Relaxed structures: P-4m2 HgCdTe2(001) [zincblende (100)] on Pm-3m SrZrO3(100)

4 cells of HgCdTe2(001) on 5 of SrZrO3(100), with [010] along [012]; the film is strained by +0.4% and +0.4% in the plane and −0.6% along its normal. The learned potential PET-MAD placed the film on the substrate, for up to three pairs of terminations. DFT then relaxed up to 6 Å on each side of the interface, with the rest of the substrate held and the rest of the film rigid, and the same atoms of each slab alone.

The strained slab of P-4m2 HgCdTe2(001) [zincblende (100)] alone (16 Cd, 16 Hg and 32 Te atoms), relaxed in r2SCAN+rVV10:
64
Lattice="4.1398 8.2797 0 -8.2797 4.1398 0 0 0 38.4" pbc="T T F"
Hg -5.11 3.078 7.62
Hg 1.099 5.148 7.62
Te -0.085 2.784 7.734
Te -3.929 5.443 7.736
Te 2.281 7.513 7.736
Te -2.155 8.993 7.734
Cd -2.009 4.11 9.417
Cd -6.149 6.18 9.417
Cd 0.061 8.25 9.417
Cd -4.078 10.32 9.417
Te -3.054 2.045 11.055
Te -7.167 4.102 11.055
Te -0.957 6.172 11.055
Te -5.124 8.255 11.055
Hg -0.971 1.001 12.682
Hg -5.111 3.071 12.682
Hg 1.099 5.141 12.682
Hg -3.041 7.211 12.682
Te 0.064 3.071 14.318
Te -4.076 5.141 14.318
Te 2.134 7.211 14.318
Te -2.006 9.281 14.318
Cd -2.006 4.106 15.941
Cd -6.146 6.176 15.941
Cd 0.064 8.246 15.941
Cd -4.076 10.316 15.941
Te -3.041 2.036 17.563
Te -7.181 4.106 17.563
Te -0.971 6.176 17.563
Te -5.111 8.246 17.563
Hg -0.971 1.001 19.2
Hg -5.111 3.071 19.2
Hg 1.099 5.141 19.2
Hg -3.041 7.211 19.2
Te 0.064 3.071 20.836
Te -4.076 5.141 20.836
Te 2.134 7.211 20.836
Te -2.006 9.281 20.836
Cd -2.006 4.106 22.458
Cd -6.146 6.176 22.458
Cd 0.064 8.246 22.458
Cd -4.076 10.316 22.458
Te -3.041 2.036 24.081
Te -7.181 4.106 24.081
Te -0.971 6.176 24.081
Te -5.111 8.246 24.081
Hg -0.971 1.001 25.717
Hg -5.111 3.071 25.717
Hg 1.099 5.141 25.717
Hg -3.041 7.211 25.717
Te 0.059 3.063 27.355
Te -4.071 5.152 27.355
Te 2.138 7.222 27.355
Te -2.011 9.272 27.355
Cd -2.003 4.114 28.977
Cd -6.145 6.179 28.977
Cd 0.064 8.249 28.977
Cd -4.073 10.324 28.977
Te -3.331 2.186 30.663
Te -6.897 3.969 30.671
Te -0.688 6.039 30.671
Te -5.401 8.396 30.663
Hg -0.979 0.999 30.776
Hg -3.049 7.209 30.776

The interface (16 Cd, 16 Hg, 75 O, 25 Sr, 32 Te and 25 Zr atoms), relaxed in r2SCAN+rVV10:
189
Lattice="4.1398 8.2797 0 -8.2797 4.1398 0 0 0 57.6" pbc="T T F"
O -2.088 2.053 6.52
O -6.228 6.193 6.52
O -2.088 6.193 6.52
O 2.052 6.193 6.52
O -2.088 10.333 6.52
Sr -8.268 4.151 6.831
Sr -4.128 4.151 6.831
Sr 0.012 4.151 6.831
Sr -4.128 8.29 6.831
Sr 0.012 8.29 6.831
Zr -2.071 2.069 8.545
Zr -6.21 6.209 8.545
Zr -2.071 6.209 8.545
Zr 2.069 6.209 8.545
Zr -2.071 10.349 8.545
O -0.002 2.063 8.602
O -6.213 4.137 8.602
O -2.073 4.137 8.602
O 2.067 4.137 8.602
O -4.142 6.203 8.602
O -0.003 6.203 8.602
O -2.073 8.277 8.602
O 2.067 8.277 8.602
O -4.142 10.342 8.602
O -0.002 10.342 8.602
O -2.07 2.069 10.677
Sr -4.14 4.137 10.738
Sr 0 4.137 10.738
O -6.21 6.209 10.677
O -2.07 6.209 10.677
O 2.069 6.209 10.677
Sr -4.14 8.277 10.738
Sr 0 8.277 10.738
O -2.07 10.348 10.677
Sr -4.14 12.417 10.738
O -4.14 2.07 12.733
Zr -2.07 2.07 12.733
O 0 2.07 12.733
O -6.21 4.14 12.733
O -2.07 4.14 12.733
O 2.07 4.14 12.733
Zr -6.21 6.21 12.733
O -4.14 6.21 12.733
Zr -2.07 6.21 12.733
O 0 6.21 12.733
Zr 2.07 6.21 12.733
O -2.07 8.28 12.733
O 2.07 8.28 12.733
O -4.14 10.35 12.733
Zr -2.07 10.35 12.733
Sr 0 0 14.803
O -2.07 2.07 14.803
Sr -4.14 4.14 14.803
Sr 0 4.14 14.803
O -6.21 6.21 14.803
O -2.07 6.21 14.803
O 2.07 6.21 14.803
Sr -4.14 8.28 14.803
Sr 0 8.28 14.803
O -2.07 10.35 14.803
O -4.14 2.07 16.872
Zr -2.07 2.07 16.872
O 0 2.07 16.872
O -6.21 4.14 16.872
O -2.07 4.14 16.872
O 2.07 4.14 16.872
Zr -6.21 6.21 16.872
O -4.14 6.21 16.872
Zr -2.07 6.21 16.872
O 0 6.21 16.872
Zr 2.07 6.21 16.872
O -2.07 8.28 16.872
O 2.07 8.28 16.872
O -4.14 10.35 16.872
Zr -2.07 10.35 16.872
Sr 0 0 18.942
O -2.07 2.07 18.942
Sr -4.14 4.14 18.942
Sr 0 4.14 18.942
O -6.21 6.21 18.942
O -2.07 6.21 18.942
O 2.07 6.21 18.942
Sr -4.14 8.28 18.942
Sr 0 8.28 18.942
O -2.07 10.35 18.942
O -1.953 4.147 20.75
O -4.143 10.144 20.745
O -4.13 6.415 20.847
O -6.197 4.131 20.879
Zr -2.077 2.099 20.998
Zr -6.2 6.198 20.989
Zr -2.072 6.196 21.002
Zr 2.084 6.212 21.002
O 2.065 8.295 21.012
Zr -2.104 10.347 21.001
O 0.004 1.98 21.144
O -4.153 2.11 21.098
O 1.887 4.135 21.11
O 0.012 6.255 21.203
O -1.943 8.272 21.181
Sr -0.045 4.112 23.033
O -5.908 6.015 23.043
O 2.572 6.307 23.034
Sr -4.155 8.262 22.98
Sr 0.012 0.068 23.147
O -2.12 2.413 23.072
O -2.352 5.804 23.06
Sr 0.009 8.329 23.117
O -2.456 10.521 23.073
Sr -4.229 4.063 23.213
O -6.2 8.266 24.615
O -2.12 8.253 24.609
O -0.003 2.109 24.703
O 0.008 6.203 24.662
O -0.057 10.323 24.781
Zr 2.09 6.158 24.937
O 2.062 8.302 24.915
Zr -2.072 2.103 25.023
O -6.263 4.131 25.023
Zr -6.213 6.211 24.984
Zr -2.066 6.226 24.977
Zr -2.136 10.344 25.043
O -4.162 6.157 25.297
O -2.109 4.139 25.465
O -4.169 10.344 25.542
Hg -3.529 4.851 27.44
Hg 3.219 7.249 27.689
Te -0.066 1.451 28.136
Te -4.783 2.592 28.148
Te 1.723 4.999 28.056
Te -2.234 7.197 28.089
Cd -2.424 1.971 29.721
Cd -4.398 8.169 29.653
Cd -6.515 4.088 29.849
Cd -0.272 6.082 29.783
Te -1.38 4.033 31.374
Te -5.451 6.176 31.381
Te 0.733 8.183 31.379
Te -3.451 10.24 31.371
Hg 0.715 3.017 32.999
Hg -3.425 5.087 32.999
Hg 2.785 7.157 32.999
Hg -1.355 9.227 32.999
Te -0.32 0.947 34.636
Te -4.46 3.017 34.636
Te 1.75 5.087 34.636
Te -2.39 7.157 34.636
Cd -2.39 1.982 36.258
Cd -6.529 4.052 36.258
Cd -0.32 6.122 36.258
Cd -4.46 8.192 36.258
Te -1.355 4.052 37.881
Te -5.495 6.122 37.881
Te 0.715 8.192 37.881
Te -3.425 10.262 37.881
Hg 0.715 3.017 39.517
Hg -3.425 5.087 39.517
Hg 2.785 7.157 39.517
Hg -1.355 9.227 39.517
Te -0.32 0.947 41.154
Te -4.46 3.017 41.154
Te 1.75 5.087 41.154
Te -2.39 7.157 41.154
Cd -2.39 1.982 42.776
Cd -6.529 4.052 42.776
Cd -0.32 6.122 42.776
Cd -4.46 8.192 42.776
Te -1.355 4.052 44.398
Te -5.495 6.122 44.398
Te 0.715 8.192 44.398
Te -3.425 10.262 44.398
Hg 0.715 3.017 46.035
Hg -3.425 5.087 46.035
Hg 2.785 7.157 46.035
Hg -1.355 9.227 46.035
Te -0.315 0.958 47.673
Te -4.465 3.009 47.673
Te 1.745 5.078 47.673
Te -2.385 7.168 47.673
Cd -2.389 1.986 49.295
Cd -6.527 4.06 49.295
Cd -0.317 6.13 49.295
Cd -4.459 8.195 49.295
Te -1.645 4.202 50.981
Te -5.211 5.985 50.989
Te 0.998 8.055 50.989
Te -3.715 10.411 50.981
Hg 0.707 3.015 51.094
Hg -1.363 9.224 51.094
